Relaxed surfaces of Zr5Te4 (I4/m)

Miller indices refer to the conventional cell with roughly a = 10.8 Å, c = 3.8 Å. A slab's termination, or an adsorbate's site, needn't be the most stable one. Unless it was free, the lattice is the bulk crystal's, which may come from another functional.

A (110) slab with Cl added as an adsorbate (ClTe16Zr20), relaxed in r2SCAN with the first 18 atoms held:
37
Lattice="7.7635 0 0 1.9409 7.6806 0 0 0 27.7863" pbc="T T F"
Te 1.941 5.938 6.241
Te 5.823 5.938 6.241
Zr 1.941 0.4 6.622
Zr 5.823 0.4 6.622
Te 3.882 2.518 7.02
Te 7.763 2.518 7.02
Zr 3.882 5.115 8.329
Zr 7.763 5.115 8.329
Zr 1.941 7.654 8.838
Zr 5.823 7.654 8.838
Zr 1.941 2.472 9.244
Zr 5.823 2.472 9.244
Te 1.941 5.095 10.536
Te 5.823 5.095 10.536
Zr 3.882 7.196 11.244
Zr 7.763 7.196 11.244
Te 3.882 1.726 11.363
Te 7.763 1.726 11.363
Te 3.882 5.946 13.921
Te 7.764 5.949 13.925
Zr 3.882 0.471 13.999
Zr 7.765 0.472 14.052
Te 1.948 2.573 14.742
Te 5.819 2.574 14.745
Zr 1.942 5.207 16.044
Zr 5.821 5.211 16.042
Zr 1.941 0.007 16.457
Zr 5.824 0.012 16.458
Zr 3.879 2.514 16.947
Zr 7.77 2.532 16.941
Te 3.883 5.145 18.251
Te 7.761 5.154 18.25
Zr 5.824 7.255 18.697
Te 1.926 1.72 19.036
Te 5.84 1.722 19.032
Zr 1.94 7.195 19.019
Cl 1.95 6.659 21.35

A (110) slab with Cl added as an adsorbate (ClTe16Zr20), relaxed in r2SCAN with the first 18 atoms held:
37
Lattice="7.7635 0 0 1.9409 7.6806 0 0 0 27.7863" pbc="T T F"
Te 1.941 5.938 6.241
Te 5.823 5.938 6.241
Zr 1.941 0.4 6.622
Zr 5.823 0.4 6.622
Te 3.882 2.518 7.02
Te 7.763 2.518 7.02
Zr 3.882 5.115 8.329
Zr 7.763 5.115 8.329
Zr 1.941 7.654 8.838
Zr 5.823 7.654 8.838
Zr 1.941 2.472 9.244
Zr 5.823 2.472 9.244
Te 1.941 5.095 10.536
Te 5.823 5.095 10.536
Zr 3.882 7.196 11.244
Zr 7.763 7.196 11.244
Te 3.882 1.726 11.363
Te 7.763 1.726 11.363
Te 7.761 5.974 13.882
Zr 3.847 0.466 14.016
Zr 7.8 0.462 14.011
Te 3.883 5.916 13.955
Te 5.843 2.55 14.674
Te 1.924 2.569 14.804
Zr 1.817 5.244 16.028
Zr 5.944 5.185 16.019
Zr 3.87 7.675 16.52
Zr 7.779 7.676 16.468
Zr 3.99 2.395 16.918
Zr 7.657 2.537 16.957
Te 3.895 5.016 18.059
Te 7.742 5.224 18.368
Zr 2.168 7.184 18.949
Zr 5.587 7.206 18.948
Te 1.933 1.901 18.954
Te 5.833 1.532 19.121
Cl 3.869 6.792 20.94
